Relaxed surfaces of BiTe2Cu (P3m1)

Miller indices refer to the conventional cell with roughly a = 4.3 Å, c = 7.2 Å. A slab's termination, or an adsorbate's site, needn't be the most stable one. Unless it was free, the lattice is the bulk crystal's, which may come from another functional.

A (0001) slab (2 Bi, 2 Cu and 4 Te atoms), relaxed in r2SCAN+rVV10 with the first 4 atoms held:
8
Lattice="4.3632 0 0 -2.1816 3.7787 0 0 0 25.9978" pbc="T T F"
Te 0 2.519 11.048
Cu 2.182 1.26 11.706
Te 2.182 1.26 14.292
Bi 0 0 16.009
Te 2.182 1.26 7.193
Bi 0 0 8.884
Cu 2.182 1.26 17.925
Te 0 2.519 18.334

A (11-20) slab (7 Bi, 7 Cu and 14 Te atoms), relaxed in r2SCAN+rVV10:
28
Lattice="7.0618 0 0 0 7.5574 0 0 0 27.5497" pbc="T T F"
Te 1.961 1.159 7.128
Te 5.326 6.354 7.053
Bi 6.934 3.964 7.504
Cu 3.057 6.671 8.099
Bi 0.043 0.101 9.103
Cu 2.625 2.288 9.31
Te 5.234 2.503 9.383
Te 1.952 4.864 9.496
Te 5.169 6.286 11.485
Te 1.915 1.219 11.593
Bi 6.815 3.777 11.69
Cu 2.634 6.311 11.687
Cu 2.515 2.464 13.775
Te 5.095 2.453 13.775
Te 1.856 4.989 13.775
Bi 6.748 7.454 13.775
Bi 6.815 3.777 15.859
Cu 2.634 6.311 15.863
Te 1.915 1.219 15.956
Te 5.169 6.286 16.064
Te 1.952 4.864 18.054
Cu 2.625 2.288 18.239
Te 5.234 2.503 18.167
Bi 0.043 0.101 18.447
Cu 3.057 6.671 19.451
Bi 6.934 3.964 20.046
Te 1.961 1.159 20.421
Te 5.326 6.354 20.496

A (01-13) slab (7 Bi, 7 Cu and 14 Te atoms), relaxed in r2SCAN+rVV10 with the first 9 atoms held:
28
Lattice="4.3632 0 0 -2.1816 13.3557 0 0 0 28.3565" pbc="T T F"
Bi 0 6.353 12.343
Te 2.182 4.376 13.135
Te 0 11.74 13.224
Cu 2.182 13.157 13.331
Bi 2.182 9.56 14.341
Te 0 7.583 15.133
Te 0 1.592 15.222
Cu 2.182 3.009 15.329
Bi 0 12.767 16.339
Te 2.182 2.13 7.222
Cu 0 3.257 7.981
Bi 2.182 13.105 8.528
Te 0 5.569 9.022
Te 0 11.137 8.951
Cu 2.182 6.388 10.008
Bi 2.182 3.158 10.098
Te 0 1.18 11.128
Cu 0 10.038 11.243
Te 2.182 8.623 11.254
Te 2.182 4.868 17.249
Te 2.182 10.776 17.158
Cu 0 6.463 17.486
Cu 2.182 8.413 18.235
Bi 0 2.51 18.352
Te 2.182 0.591 19.14
Te 0 8.072 19.487
Bi 2.182 5.654 20.125
Te 0 3.77 21.093

A (01-12) slab (6 Bi, 6 Cu and 12 Te atoms), relaxed in r2SCAN+rVV10 with the first 8 atoms held:
24
Lattice="4.3632 0 0 0 10.3433 0 0 0 28.4291" pbc="T T F"
Te 2.182 7.797 12.39
Cu 0 9.167 12.769
Bi 0 5.442 13.065
Te 2.182 3.35 13.46
Te 0 0.215 14.97
Cu 2.182 1.584 15.349
Bi 2.182 8.203 15.645
Te 0 6.111 16.039
Te 2.182 2.334 7.239
Te 2.182 8.075 8.046
Bi 0 10.094 8.047
Cu 0 3.294 8.151
Te 0 5.177 9.874
Cu 2.182 6.578 10.086
Bi 2.182 2.737 10.28
Te 0 0.6 10.877
Te 2.182 3.007 17.622
Cu 0 4.56 18.125
Bi 0 0.471 18.2
Te 2.182 8.744 18.664
Cu 2.182 6.091 19.114
Te 0 5.742 20.402
Bi 2.182 3.213 20.605
Te 0 1.177 21.148
